Relaxed structures from a DFT study of one Bi atom on free-standing pristine monolayer InSe

They can include metastable forms and reference structures, such as a clean host or a free molecule. Learned potentials proposed many of the starting structures, and made any amorphous part.

A slab (BiIn32Se32, net moment 1 μB), relaxed in r2SCAN+rVV10:
65
Lattice="16.0297 0 0 -8.0149 13.8821 0 0 0 19" pbc="T T F"
Se 5.956 1.194 6.115
Se 9.959 1.195 6.055
Se 7.96 4.667 6.102
Se 12.023 4.689 6.052
Se -0.01 11.574 6.088
Se 14.01 1.171 6.196
Se 0.004 4.633 6.164
Se 3.99 4.635 6.194
Se -1.999 8.119 6.152
Se 2.018 8.121 6.164
Se 6.039 8.149 6.247
Se 9.984 8.171 6.229
Se -4.057 11.596 6.25
Se 4.031 11.609 6.203
Se 1.973 1.103 6.284
Se 7.982 11.605 6.297
In 11.95 2.376 7.32
In 9.998 5.782 7.35
In 7.972 2.348 7.372
In -2.018 5.795 7.411
In 0.006 9.287 7.421
In -1.98 12.766 7.385
In 1.967 12.778 7.362
In -0.027 2.341 7.478
In 3.988 2.32 7.477
In 1.99 5.812 7.452
In 5.996 5.805 7.46
In -3.983 9.259 7.474
In 3.996 9.289 7.469
In 8.009 9.308 7.575
In -6.046 12.696 7.612
In 5.977 12.783 7.562
In 11.859 2.451 10.087
In 10.015 5.735 10.117
In 1.963 12.789 10.138
In 7.944 2.358 10.163
In -2.005 5.778 10.204
In 1.998 5.812 10.236
In 5.987 5.814 10.249
In 0.034 9.286 10.213
In 4.002 9.307 10.247
In -1.892 12.77 10.154
In -0.045 2.339 10.255
In 3.954 2.293 10.267
In -3.925 9.232 10.251
In 8.088 9.209 10.381
In -5.921 12.599 10.421
In 6.011 12.834 10.36
Se 9.953 1.215 11.423
Se 13.825 1.432 11.444
Se 6 1.169 11.487
Se 3.987 4.63 11.513
Se 0.002 4.654 11.511
Se 8.011 4.651 11.465
Se 11.986 4.675 11.463
Se 10.14 7.95 11.475
Se -1.928 8.075 11.502
Se 2.016 8.121 11.512
Se -3.754 11.556 11.502
Se 0.046 11.601 11.477
Se 3.889 11.632 11.467
Se 1.929 1.115 11.555
Se 5.989 8.13 11.556
Se 8.997 10.924 12.183
Bi 7.184 12.727 12.948

A slab (BiIn32Se32, net moment 1 μB), relaxed in r2SCAN+rVV10:
65
Lattice="16.0297 0 0 -8.0149 13.8821 0 0 0 19" pbc="T T F"
Se 8.348 11.35 6.294
Se 3.811 11.437 6.642
Se 10.162 7.973 6.746
Se -3.869 11.508 6.739
Se 4.008 4.599 6.828
Se 8.038 4.592 6.846
Se 5.984 8.072 6.789
Se 6.033 1.135 6.863
Se 1.973 1.162 6.937
Se 12.084 4.509 6.949
Se 0.005 4.592 6.885
Se -1.939 8.032 6.873
Se 2.015 8.055 6.899
Se 0.05 11.55 6.897
Se 10.066 1.133 7.029
Se 14.035 1.117 6.993
In 6.125 12.323 7.309
In 8.123 9.202 7.857
In -5.945 12.612 7.969
In 4.034 2.303 8.137
In 2.015 5.732 8.149
In 10.063 5.722 8.12
In 6.017 5.759 8.088
In -3.948 9.23 8.08
In 4.017 9.239 8.133
In -1.976 12.698 8.132
In 7.998 2.31 8.181
In -1.974 5.743 8.196
In 0.02 9.234 8.166
In 2.036 12.68 8.247
In 0.01 2.341 8.283
In 12.052 2.248 8.364
Bi 7.2 13.153 9.756
In 8.058 9.241 10.644
In -5.753 12.621 10.799
In 3.987 2.337 10.917
In 2 5.786 10.931
In 5.985 5.807 10.873
In 9.982 5.849 10.896
In -3.959 9.253 10.88
In 4.028 9.375 10.932
In -1.993 12.734 10.924
In 7.938 2.365 10.962
In -1.985 5.795 10.99
In 0.015 9.27 10.95
In -0.117 2.34 11.099
In 1.937 12.728 11.053
In 11.948 2.503 11.155
In 4.897 13.436 11.278
Se 8.045 11.575 11.828
Se 6.086 8.167 12.048
Se 2 1.062 12.092
Se 9.986 8.185 12.095
Se 5.959 1.159 12.215
Se 4.017 4.646 12.199
Se 7.982 4.698 12.191
Se -1.988 8.12 12.218
Se 2.052 8.114 12.165
Se 9.894 1.22 12.295
Se 0.034 4.704 12.303
Se 11.949 4.846 12.312
Se -3.902 11.509 12.261
Se -0.072 11.562 12.269
Se 3.775 11.436 12.557
Se 13.921 1.596 12.706

A slab (BiIn32Se32, net moment 1 μB), relaxed in r2SCAN+rVV10:
65
Lattice="16.0297 0 0 -8.0149 13.8821 0 0 0 19" pbc="T T F"
Se 14.011 1.417 6.369
Se 3.763 11.431 6.43
Se 8.23 11.431 6.37
Se 6.013 1.164 6.814
Se 4.012 4.63 6.813
Se 8.012 4.629 6.811
Se 0.006 4.66 6.815
Se -1.997 8.105 6.79
Se -3.978 11.562 6.815
Se 10.05 1.151 6.904
Se 12.03 4.625 6.89
Se 2.018 8.102 6.881
Se 6.019 8.134 6.904
Se 10.017 8.111 6.89
Se 0.008 11.584 6.88
Se 1.962 1.136 6.961
In 5.957 12.698 6.951
In -0.122 2.311 8.086
In 4.025 2.327 8.112
In 8.002 2.326 8.108
In 12.144 2.257 8.083
In -1.979 5.818 8.108
In 2.009 5.765 8.112
In 6.013 5.773 8.108
In 10.003 5.779 8.117
In -0.022 9.246 8.111
In -3.969 9.264 8.108
In 4.006 9.349 8.093
In 8.024 9.394 8.083
In -6.075 12.626 8.086
In -2.02 12.744 8.112
In 2.082 12.683 8.093
Bi 6.847 13.211 9.498
In -0.119 2.32 10.918
In 4.025 2.328 10.89
In 8.003 2.327 10.892
In 12.145 2.257 10.917
In -1.979 5.819 10.895
In 2.01 5.768 10.89
In 6.013 5.773 10.892
In 10.004 5.779 10.884
In -0.021 9.246 10.892
In -3.968 9.264 10.895
In 4.008 9.351 10.907
In 8.024 9.395 10.917
In -6.068 12.624 10.919
In -2.018 12.744 10.89
In 2.084 12.684 10.908
Se 1.962 1.136 12.041
In 5.963 12.701 12.048
Se 10.051 1.152 12.096
Se 12.03 4.624 12.111
Se 2.02 8.105 12.121
Se 6.019 8.134 12.096
Se 10.017 8.111 12.111
Se 0.011 11.584 12.121
Se 6.014 1.165 12.188
Se 4.013 4.631 12.188
Se 8.012 4.63 12.189
Se 0.008 4.666 12.19
Se -1.996 8.105 12.213
Se -3.973 11.561 12.19
Se 14.013 1.418 12.63
Se 3.769 11.434 12.568
Se 8.232 11.431 12.631

A slab (BiIn32Se32, net moment 1 μB), relaxed in r2SCAN+rVV10:
65
Lattice="16.0297 0 0 -8.0149 13.8821 0 0 0 19" pbc="T T F"
Se 13.915 1.597 6.295
Se 3.772 11.443 6.447
Se 9.892 1.222 6.704
Se 0.031 4.707 6.695
Se 11.945 4.852 6.686
Se -3.904 11.511 6.735
Se -0.078 11.563 6.727
Se 5.955 1.162 6.783
Se 4.013 4.65 6.799
Se 7.979 4.702 6.808
Se -1.992 8.122 6.78
Se 2.048 8.117 6.833
Se 1.996 1.064 6.909
Se 9.982 8.189 6.904
Se 6.082 8.171 6.951
Se 8.041 11.58 7.173
In 4.895 13.439 7.733
In 11.943 2.509 7.842
In -0.122 2.344 7.899
In 1.928 12.728 7.945
In 7.936 2.368 8.036
In -1.988 5.798 8.009
In 0.012 9.272 8.048
In 3.984 2.34 8.081
In 1.997 5.79 8.067
In 5.982 5.81 8.125
In 9.978 5.853 8.103
In -3.962 9.257 8.119
In 4.024 9.377 8.067
In -1.997 12.736 8.074
In -5.753 12.622 8.199
In 8.054 9.245 8.355
Bi 7.205 13.158 9.248
In 12.049 2.25 10.633
In 0.007 2.345 10.715
In 2.033 12.685 10.75
In 7.995 2.313 10.816
In -1.978 5.746 10.803
In 2.012 5.736 10.849
In 0.016 9.239 10.832
In 4.032 2.307 10.861
In 10.061 5.725 10.88
In 6.015 5.762 10.91
In -3.951 9.234 10.918
In 4.014 9.242 10.866
In -1.979 12.701 10.866
In -5.948 12.615 11.03
In 8.12 9.205 11.142
In 6.12 12.326 11.689
Se 10.064 1.137 11.969
Se 14.032 1.121 12.004
Se 12.081 4.511 12.049
Se 6.031 1.138 12.135
Se 1.971 1.165 12.06
Se 0.002 4.596 12.114
Se -1.942 8.036 12.125
Se 2.012 8.058 12.099
Se 0.048 11.554 12.101
Se 4.005 4.602 12.17
Se 8.035 4.595 12.152
Se 5.98 8.075 12.21
Se 10.159 7.977 12.252
Se -3.872 11.512 12.26
Se 3.808 11.442 12.355
Se 8.344 11.353 12.705
